Relaxed structures from a DFT study of Cl on As's site in GaAs (F-43m)

They can include metastable forms, forms that only their symmetry keeps from distorting, and reference structures, such as a clean host or a free molecule. Many lattices were held, and may come from another functional. Learned potentials proposed many of the starting structures, and made any amorphous part.

A supercell with the defect (107 As, 1 Cl and 108 Ga atoms), relaxed in r2SCAN:
216
Lattice="0 0 -17.0037 17.0042 0 0 0 -17.0043 0" pbc="T T T"
Ga 2.765 -14.244 -16.993
Ga 8.513 -14.163 -16.999
Ga 8.503 -8.541 -16.995
Ga 14.175 -8.501 -17.001
Ga 5.735 -5.733 -16.987
Ga 11.304 -5.701 -16.997
Ga 8.516 -2.847 -16.991
Ga 14.08 -2.899 -16.938
Ga 3.175 -3.027 -16.811
As 1.287 -15.83 -15.83
As 7.098 -15.578 -15.578
As 12.744 -15.589 -15.588
As 4.212 -12.793 -15.604
As 15.596 -12.775 -15.596
As 9.925 -12.747 -15.583
As 1.414 -9.924 -15.589
As 7.062 -9.94 -15.583
As 12.765 -9.925 -15.584
As 4.253 -7.093 -15.584
As 9.904 -7.118 -15.575
As 15.59 -7.079 -15.583
As 7.105 -4.267 -15.571
As 1.416 -4.227 -15.611
As 15.515 -1.462 -15.578
As 9.92 -1.417 -15.581
As 12.675 -4.297 -15.541
As 4.357 -1.397 -15.497
Ga 0.029 -14.301 -14.3
Ga 2.765 -16.99 -14.242
Ga 8.513 -17.001 -14.162
Ga 5.65 -14.174 -14.174
Ga 11.339 -14.169 -14.168
Ga 2.822 -11.36 -14.176
Ga 14.188 -11.351 -14.172
Ga 8.495 -11.342 -14.168
Ga 0.002 -8.504 -14.172
Ga 5.659 -8.516 -14.159
Ga 11.344 -8.517 -14.163
Ga 2.838 -5.663 -14.175
Ga 14.161 -5.677 -14.161
Ga 16.991 -2.817 -14.174
Ga 14.155 0 -14.167
Ga 8.509 -5.689 -14.149
Ga 5.736 -2.851 -14.105
Ga 11.304 -2.841 -14.137
As 4.214 -15.603 -12.792
As 15.596 -15.597 -12.775
As 1.392 -12.816 -12.817
As 7.074 -12.757 -12.757
As 12.759 -12.754 -12.754
As 4.236 -9.931 -12.754
As 9.916 -9.924 -12.751
As 15.593 -9.923 -12.754
As 1.418 -7.081 -12.757
As 15.59 -4.255 -12.759
As 1.416 -1.417 -12.764
As 9.925 -15.584 -12.747
As 7.075 -7.094 -12.744
As 12.755 -7.096 -12.742
As 4.253 -4.253 -12.745
As 9.904 -4.263 -12.72
As 7.119 -1.411 -12.716
As 12.748 -1.423 -12.75
Ga 2.822 -14.177 -11.359
Ga 14.188 -14.173 -11.35
Ga 0.008 -11.365 -11.364
Ga 5.641 0 -11.355
Ga 8.495 -14.169 -11.341
Ga 5.662 -11.338 -11.337
Ga 11.338 -11.339 -11.338
Ga 2.83 -8.505 -11.333
Ga 8.501 -8.507 -11.331
Ga 14.178 -8.51 -11.328
Ga 0.001 -5.666 -11.334
Ga 5.659 -5.678 -11.322
Ga 11.344 -5.675 -11.321
Ga 2.825 -2.833 -11.337
Ga 8.503 -2.843 -11.297
Ga 14.176 -2.836 -11.337
Ga 11.346 -0.001 -11.335
Ga 17.001 -0.005 -11.344
As 1.414 -15.589 -9.924
As 7.064 -15.584 -9.938
As 12.766 -15.584 -9.925
As 4.237 -12.754 -9.931
As 9.915 -12.752 -9.924
As 15.593 -12.754 -9.923
As 1.407 -9.919 -9.92
As 7.079 -9.919 -9.919
As 12.752 -9.919 -9.919
As 4.237 -7.084 -9.907
As 9.916 -7.087 -9.914
As 15.593 -7.084 -9.915
As 7.063 -4.255 -9.898
As 12.766 -4.254 -9.913
As 1.414 -4.249 -9.914
As 4.242 -1.417 -9.92
As 9.934 -1.418 -9.919
As 15.588 -1.417 -9.919
Ga 8.505 -16.996 -8.54
Ga 0.001 -14.173 -8.503
Ga 5.659 -14.161 -8.515
Ga 11.344 -14.164 -8.516
Ga 2.83 -11.333 -8.505
Ga 8.501 -11.332 -8.506
Ga 14.178 -11.329 -8.509
Ga 0.008 -8.474 -8.474
Ga 5.662 -8.501 -8.5
Ga 11.338 -8.5 -8.499
Ga 2.822 -5.662 -8.478
Ga 8.495 -5.67 -8.496
Ga 14.188 -5.666 -8.487
Ga 5.639 -2.834 -8.483
Ga 11.346 -2.835 -8.503
Ga 17.001 -2.829 -8.493
Ga 2.826 0 -8.501
Ga 14.175 0.002 -8.5
As 4.253 -15.585 -7.093
As 9.906 -15.575 -7.116
As 15.59 -15.583 -7.079
As 1.418 -12.756 -7.082
As 7.076 -12.744 -7.094
As 12.755 -12.742 -7.096
As 4.237 -9.907 -7.085
As 9.915 -9.914 -7.086
As 15.593 -9.915 -7.084
As 7.074 -7.081 -7.081
As 12.759 -7.084 -7.084
As 9.925 -4.255 -7.091
As 15.596 -4.242 -7.063
As 1.417 -1.417 -7.075
As 7.119 -1.424 -7.123
As 12.748 -1.411 -7.088
As 1.393 -7.022 -7.022
As 4.212 -4.234 -7.045
Ga 5.736 -16.988 -5.732
Ga 11.306 -16.999 -5.699
Ga 2.838 -14.174 -5.664
Ga 8.51 -14.151 -5.688
Ga 14.161 -14.162 -5.676
Ga 0.001 -11.334 -5.666
Ga 5.659 -11.323 -5.678
Ga 11.344 -11.322 -5.675
Ga 2.823 -8.479 -5.662
Ga 8.495 -8.497 -5.669
Ga 14.188 -8.488 -5.666
Ga 5.65 -5.664 -5.664
Ga 11.339 -5.67 -5.67
Ga 8.513 -2.838 -5.676
Ga 14.155 -2.835 -5.67
Ga 16.993 -0.016 -5.664
Ga 2.765 -2.846 -5.594
Ga 0.03 -5.538 -5.537
As 7.106 -15.571 -4.267
As 12.679 -15.544 -4.294
As 15.59 -12.759 -4.256
As 4.253 -12.745 -4.254
As 9.906 -12.723 -4.263
As 7.064 -9.9 -4.254
As 12.766 -9.913 -4.254
As 9.925 -7.091 -4.255
As 7.098 -4.26 -4.26
As 4.358 -1.438 -4.339
As 9.919 -1.417 -4.257
As 15.52 -1.373 -4.262
As 1.418 -15.611 -4.227
As 1.414 -9.914 -4.249
As 15.596 -7.063 -4.242
As 4.214 -7.047 -4.235
As 12.744 -4.25 -4.249
As 1.287 -4.008 -4.008
Ga 3.179 -16.81 -3.029
Ga 14.086 -16.941 -2.897
Ga 5.736 -14.106 -2.85
Ga 8.516 -16.992 -2.846
Ga 16.993 -14.174 -2.818
Ga 11.306 -14.139 -2.839
Ga 2.826 -11.337 -2.834
Ga 8.505 -11.298 -2.842
Ga 14.175 -11.338 -2.835
Ga 5.641 -8.484 -2.834
Ga 11.346 -8.503 -2.833
Ga 17.001 -8.494 -2.829
Ga 8.513 -5.676 -2.838
Ga 14.156 -5.671 -2.834
Ga 2.766 -5.596 -2.849
Ga 5.717 -2.833 -2.83
Ga 11.337 -2.828 -2.827
Ga 16.741 -2.37 -2.368
As 15.52 -15.576 -1.461
As 9.919 -15.581 -1.417
As 4.358 -15.499 -1.396
As 1.417 -12.763 -1.418
As 7.119 -12.715 -1.41
As 12.748 -12.75 -1.423
As 4.242 -9.918 -1.417
As 9.933 -9.918 -1.417
As 15.588 -9.919 -1.417
As 1.416 -7.074 -1.417
As 7.119 -7.122 -1.423
As 12.748 -7.088 -1.411
As 4.357 -4.341 -1.437
As 9.92 -4.257 -1.417
As 15.515 -4.26 -1.372
Cl 2.394 -1.417 -1.419
As 7.118 -1.417 -1.417
As 12.756 -1.417 -1.417
Ga 16.742 -0.463 -0.461
Ga 14.155 -14.168 0.001
Ga 5.639 -11.356 0
Ga 11.346 -11.335 0.001
Ga 17.001 -11.345 -0.005
Ga 2.825 -8.501 0
Ga 16.991 -5.664 -0.017
Ga 5.717 -0.004 -0.002
Ga 11.337 -0.007 -0.006

A supercell with the defect (107 As, 1 Cl and 108 Ga atoms, charge +2), relaxed in r2SCAN:
216
Lattice="0 0 -17.0037 17.0042 0 0 0 -17.0043 0" pbc="T T T"
Ga 11.324 -16.998 -16.997
Ga 14.152 -14.153 -16.989
Ga 11.334 -11.334 -17
Ga 16.998 -11.324 -16.997
Ga 2.842 -8.514 -16.996
Ga 8.505 -8.505 -16.999
Ga 5.684 -5.684 -16.989
Ga 8.514 -2.842 -16.996
Ga 2.978 -2.978 -16.859
Ga 16.834 -16.833 -16.828
As 1.449 -15.57 -15.567
As 7.089 -15.584 -15.583
As 12.748 -15.586 -15.585
As 4.255 -12.75 -15.584
As 9.918 -12.752 -15.586
As 15.586 -12.749 -15.586
As 1.417 -9.919 -15.583
As 7.086 -9.92 -15.585
As 12.752 -9.919 -15.586
As 4.253 -7.089 -15.585
As 9.92 -7.086 -15.585
As 15.584 -7.089 -15.583
As 1.391 -4.265 -15.572
As 7.089 -4.253 -15.585
As 12.75 -4.255 -15.583
As 4.266 -1.391 -15.573
As 9.919 -1.417 -15.583
As 15.57 -1.448 -15.567
Ga 14.151 -16.99 -14.15
Ga 5.671 -14.169 -14.167
Ga 11.332 -14.164 -14.164
Ga 16.99 -14.151 -14.151
Ga 2.836 -11.333 -14.166
Ga 8.503 -11.335 -14.167
Ga 14.165 -11.332 -14.164
Ga 0 -8.506 -14.165
Ga 5.675 -8.507 -14.163
Ga 11.335 -8.504 -14.167
Ga 2.849 -5.685 -14.153
Ga 8.507 -5.675 -14.163
Ga 14.168 -5.671 -14.167
Ga 5.685 -2.849 -14.153
Ga 11.333 -2.835 -14.166
Ga 8.506 0 -14.165
Ga 0.007 -2.832 -14.132
Ga 2.833 -0.008 -14.133
As 9.918 -15.586 -12.752
As 7.085 -12.753 -12.753
As 12.751 -12.751 -12.751
As 4.253 -9.92 -12.752
As 9.919 -9.919 -12.752
As 15.586 -9.919 -12.752
As 1.415 -7.087 -12.75
As 7.087 -7.087 -12.751
As 12.753 -7.086 -12.752
As 9.92 -4.252 -12.752
As 7.087 -1.415 -12.751
As 4.255 -15.585 -12.749
As 15.586 -15.586 -12.748
As 1.42 -12.75 -12.749
As 4.253 -4.253 -12.748
As 15.584 -4.255 -12.749
As 1.418 -1.418 -12.734
As 12.75 -1.42 -12.749
Ga 11.333 -17.001 -11.333
Ga 16.999 -16.999 -11.325
Ga 2.835 -14.167 -11.332
Ga 8.503 -14.168 -11.335
Ga 14.165 -14.165 -11.331
Ga 5.671 -11.335 -11.335
Ga 11.334 -11.334 -11.334
Ga 17.001 -11.334 -11.333
Ga 2.839 -8.504 -11.333
Ga 8.505 -8.505 -11.333
Ga 14.168 -8.504 -11.335
Ga 0 -5.673 -11.332
Ga 5.675 -5.675 -11.331
Ga 11.335 -5.671 -11.335
Ga 2.842 -2.842 -11.323
Ga 8.504 -2.838 -11.333
Ga 14.167 -2.835 -11.332
Ga 5.672 0 -11.332
As 1.417 -15.584 -9.919
As 7.086 -15.586 -9.92
As 12.751 -15.586 -9.919
As 4.252 -12.752 -9.92
As 9.919 -12.752 -9.919
As 15.586 -12.751 -9.919
As 1.417 -9.919 -9.919
As 7.086 -9.919 -9.919
As 12.752 -9.919 -9.919
As 4.252 -7.086 -9.918
As 9.919 -7.086 -9.919
As 15.586 -7.086 -9.919
As 1.417 -4.255 -9.919
As 7.086 -4.252 -9.918
As 12.752 -4.252 -9.92
As 4.255 -1.417 -9.919
As 9.919 -1.417 -9.919
As 15.584 -1.417 -9.919
Ga 2.841 -16.998 -8.514
Ga 8.505 -17.002 -8.505
Ga 0 -14.167 -8.506
Ga 5.674 -14.164 -8.506
Ga 11.335 -14.168 -8.503
Ga 2.838 -11.334 -8.504
Ga 8.504 -11.334 -8.504
Ga 14.168 -11.335 -8.503
Ga 5.671 -8.503 -8.503
Ga 11.334 -8.504 -8.504
Ga 17.001 -8.505 -8.505
Ga 2.835 -5.672 -8.505
Ga 8.503 -5.671 -8.503
Ga 14.164 -5.674 -8.506
Ga 5.672 -2.835 -8.505
Ga 11.334 -2.838 -8.504
Ga 16.998 -2.841 -8.514
Ga 14.166 0 -8.506
As 4.252 -15.586 -7.09
As 9.919 -15.586 -7.087
As 15.583 -15.583 -7.089
As 7.086 -12.751 -7.087
As 12.752 -12.752 -7.086
As 1.414 -12.75 -7.088
As 4.252 -9.918 -7.086
As 9.919 -9.919 -7.086
As 15.586 -9.919 -7.087
As 1.42 -7.089 -7.088
As 7.085 -7.085 -7.085
As 12.751 -7.087 -7.087
As 4.254 -4.254 -7.088
As 9.918 -4.252 -7.086
As 15.586 -4.253 -7.09
As 1.417 -1.417 -7.104
As 7.089 -1.42 -7.088
As 12.75 -1.414 -7.088
Ga 5.688 -16.99 -5.687
Ga 2.849 -14.152 -5.686
Ga 8.507 -14.164 -5.674
Ga 14.167 -14.167 -5.671
Ga 0 -11.332 -5.672
Ga 5.674 -11.332 -5.674
Ga 11.335 -11.335 -5.671
Ga 2.835 -8.506 -5.671
Ga 8.503 -8.503 -5.67
Ga 14.164 -8.507 -5.674
Ga 5.671 -5.671 -5.67
Ga 11.332 -5.674 -5.674
Ga 16.989 -5.688 -5.687
Ga 2.828 -2.829 -5.705
Ga 8.506 -2.835 -5.671
Ga 14.152 -2.849 -5.686
Ga 0.005 -0.005 -5.706
Ga 11.332 0 -5.672
As 1.387 -15.572 -4.267
As 7.09 -15.586 -4.253
As 12.749 -15.583 -4.255
As 9.919 -12.751 -4.252
As 4.252 -12.749 -4.253
As 15.583 -12.749 -4.255
As 1.417 -9.919 -4.254
As 7.086 -9.919 -4.252
As 12.751 -9.919 -4.252
As 4.254 -7.089 -4.254
As 9.918 -7.086 -4.252
As 15.585 -7.09 -4.253
As 1.446 -4.27 -4.268
As 7.089 -4.254 -4.254
As 12.748 -4.252 -4.253
As 4.271 -1.449 -4.268
As 9.919 -1.417 -4.254
As 15.572 -1.386 -4.266
Ga 3.009 -16.834 -3.005
Ga 16.833 -3.008 -3.002
Ga 8.513 -16.998 -2.84
Ga 5.688 -14.151 -2.849
Ga 11.332 -14.166 -2.835
Ga 0.005 -14.132 -2.829
Ga 2.841 -11.324 -2.84
Ga 8.505 -11.333 -2.837
Ga 14.167 -11.332 -2.835
Ga 5.672 -8.506 -2.834
Ga 11.333 -8.505 -2.837
Ga 16.998 -8.513 -2.84
Ga 2.831 -5.705 -2.827
Ga 8.506 -5.672 -2.834
Ga 14.151 -5.687 -2.848
Ga 5.706 -2.832 -2.827
Ga 11.324 -2.841 -2.84
Ga 14.132 -0.005 -2.83
As 4.271 -15.57 -1.386
As 9.919 -15.584 -1.417
As 15.572 -15.572 -1.448
As 12.75 -12.75 -1.42
As 1.417 -12.734 -1.417
As 7.089 -12.75 -1.414
As 4.255 -9.919 -1.417
As 9.919 -9.919 -1.417
As 15.584 -9.919 -1.417
As 1.417 -7.104 -1.416
As 7.087 -7.087 -1.419
As 12.75 -7.089 -1.414
As 4.264 -4.265 -1.444
As 9.919 -4.255 -1.417
As 15.57 -4.271 -1.385
Cl 1.442 -1.444 -1.385
As 7.104 -1.418 -1.416
As 12.734 -1.417 -1.418
Ga 8.506 -14.167 0.001
Ga 2.83 -14.133 -0.006
Ga 5.672 -11.333 0.001
Ga 14.167 -8.506 0.001
Ga 0.007 -5.705 -0.001
Ga 11.333 -5.672 0.001
Ga 14.132 -2.829 -0.005
Ga 5.706 -0.007 -0.002
